Relaxed crystal structures

NbN (P63/mmc), relaxed in r2SCAN:
{"group": "P6_3/mmc", "cell": {"a": 3.047, "c": 10.811}, "sites": [["Nb", "4f", "1/3", "2/3", 0.6203], ["N", "2a", 0, 0, 0], ["N", "2c", "1/3", "2/3", 0.25]]}

CaNiBN (P4/nmm), relaxed in PBEsol:
{"group": "P4/nmm", "origin": 2, "cell": {"a": 3.485, "c": 7.544}, "sites": [["Ca", "2c", 0.25, 0.25, 0.3417], ["Ni", "2a", 0.75, 0.25, 0], ["B", "2c", 0.25, 0.25, 0.8476], ["N", "2c", 0.25, 0.25, 0.663]]}

V3N2 (P63/mmc), relaxed in r2SCAN:
{"group": "P6_3/mmc", "cell": {"a": 2.813, "c": 14.066}, "sites": [["V", "2c", "1/3", "2/3", 0.25], ["V", "4f", "1/3", "2/3", 0.5761], ["N", "4e", 0, 0, 0.1591]]}
